Relaxed surfaces of Si12P3Zn3Hg (P-31m)

Miller indices refer to the conventional cell with roughly a = 6.8 Å, c = 20.8 Å. A slab's termination, or an adsorbate's site, needn't be the most stable one. Unless it was free, the lattice is the bulk crystal's, which may come from another functional.

A (2-1-12) slab (8 Hg, 24 P, 96 Si and 24 Zn atoms), relaxed in r2SCAN+rVV10 with the first 50 atoms held:
152
Lattice="11.7064 0 0 0 21.8202 0 0 0 26.8912" pbc="T T F"
Si 0 20.846 11.118
Si 3.902 20.846 11.118
Si 7.804 20.846 11.118
Si 1.951 17.533 11.223
Si 5.853 17.533 11.223
Si 9.755 17.533 11.223
Si 0 14.208 11.325
Si 3.902 14.208 11.324
Si 7.805 14.208 11.324
Zn 1.951 11.425 11.603
Zn 9.755 11.425 11.603
Zn 5.853 11.493 11.625
Zn 0 5.093 13.094
Zn 3.902 5.161 13.116
Zn 7.804 5.161 13.116
Si 1.952 2.378 13.395
Si 5.853 2.379 13.394
Si 9.755 2.378 13.395
Si 0 20.874 13.496
Si 3.902 20.874 13.496
Si 7.804 20.874 13.496
Si 1.951 17.56 13.602
Si 5.853 17.56 13.602
Si 9.755 17.56 13.602
Si 0 14.247 13.707
Si 3.902 14.247 13.707
Si 7.804 14.247 13.707
P 1.95 11.001 13.835
P 5.853 11.001 13.833
P 9.757 11.001 13.835
Hg 3.902 7.77 13.966
Hg 7.804 7.77 13.966
P 1.95 4.539 14.098
P 5.853 4.539 14.1
P 9.757 4.539 14.098
Si 0 1.293 14.225
Si 3.902 1.293 14.226
Si 7.804 1.293 14.226
Si 1.951 19.8 14.331
Si 5.853 19.8 14.331
Si 9.755 19.8 14.331
Si 0 16.486 14.436
Si 3.902 16.486 14.436
Si 7.804 16.486 14.436
Si 1.952 13.162 14.538
Si 5.853 13.161 14.539
Si 9.755 13.162 14.538
Zn 0 10.446 14.838
Zn 3.902 10.379 14.816
Zn 7.804 10.379 14.816
Si 1.956 20.073 6.868
Si 5.853 20.065 6.861
Si 9.75 20.073 6.868
P 1.946 13.684 7.171
P 5.853 13.677 7.17
P 9.761 13.684 7.171
P 1.943 4.975 7.447
P 5.853 4.981 7.441
P 9.763 4.975 7.447
Si 0 1.495 7.474
Si 3.901 1.503 7.548
Si 7.805 1.503 7.548
Si 0 19.141 7.708
Si 3.905 19.135 7.724
Si 7.802 19.135 7.724
Si 0 3.747 7.913
Si 3.901 3.764 7.892
Si 7.805 3.764 7.892
Si 1.944 0.323 7.959
Si 5.853 0.312 7.958
Si 9.763 0.323 7.959
Si 0 16.932 8.168
Si 3.902 16.92 8.164
Si 7.804 16.92 8.164
Zn 0 13.014 8.308
Zn 3.897 13.022 8.294
Zn 7.809 13.022 8.294
Si 1.949 15.573 8.312
Si 5.853 15.564 8.31
Si 9.758 15.573 8.312
Zn 1.952 5.81 9.631
Zn 5.853 5.807 9.629
Zn 9.754 5.81 9.631
Si 1.95 0.124 10.332
Si 5.853 0.12 10.33
Si 9.757 0.124 10.332
Si 0 3.443 10.281
Si 3.907 3.429 10.27
Si 7.8 3.429 10.27
Si 0 18.526 10.304
Si 3.902 18.527 10.304
Si 7.805 18.527 10.304
P 0 12.093 10.502
P 3.898 12.104 10.496
P 7.808 12.104 10.496
Si 1.952 15.311 10.627
Si 5.853 15.309 10.631
Si 9.755 15.311 10.627
P 3.902 5.645 10.861
P 7.805 5.645 10.861
P 0 5.667 10.879
Si 5.853 2.342 11.053
Si 1.953 2.354 11.05
Si 9.753 2.354 11.05
Hg 4.395 8.818 11.104
Hg 7.312 8.818 11.104
Hg 1.467 8.606 11.258
Hg 10.239 8.606 11.258
Hg 1.665 6.681 15.948
Hg 10.041 6.681 15.948
Zn 5.853 3.973 16.341
Zn 1.968 3.911 16.408
Zn 9.738 3.911 16.408
Si 3.927 1.274 16.544
Si 7.779 1.274 16.544
Si 0 1.289 16.555
Si 1.918 19.78 16.723
Si 5.853 19.778 16.678
Si 9.789 19.78 16.723
Si 0 16.722 16.847
Si 3.911 16.651 16.844
Si 7.795 16.651 16.844
Si 5.853 13.106 16.923
Si 2.038 13.187 16.916
Si 9.668 13.187 16.916
Zn 1.904 8.921 17.123
Zn 9.802 8.921 17.123
P 3.811 10.043 17.129
P 7.895 10.043 17.129
Si 5.853 15.41 17.13
Si 1.936 15.484 17.145
Si 9.771 15.484 17.145
P 0 10.063 17.19
Si 1.974 0.229 17.365
Si 5.853 0.154 17.443
Si 9.732 0.229 17.365
Zn 5.853 9.388 17.403
P 0 3.393 17.467
P 3.926 3.366 17.487
P 7.781 3.366 17.487
Si 0 12.258 17.563
Si 3.902 18.861 17.602
Si 7.804 18.861 17.602
Si 0 18.877 17.792
Si 3.909 12.206 18.008
Si 7.798 12.206 18.008
Zn 4.548 2.008 19.383
Zn 7.158 2.008 19.383
Si 2.243 1.304 19.45
Si 9.463 1.304 19.45
Zn 0 2.075 19.494
Si 5.853 0.022 19.845
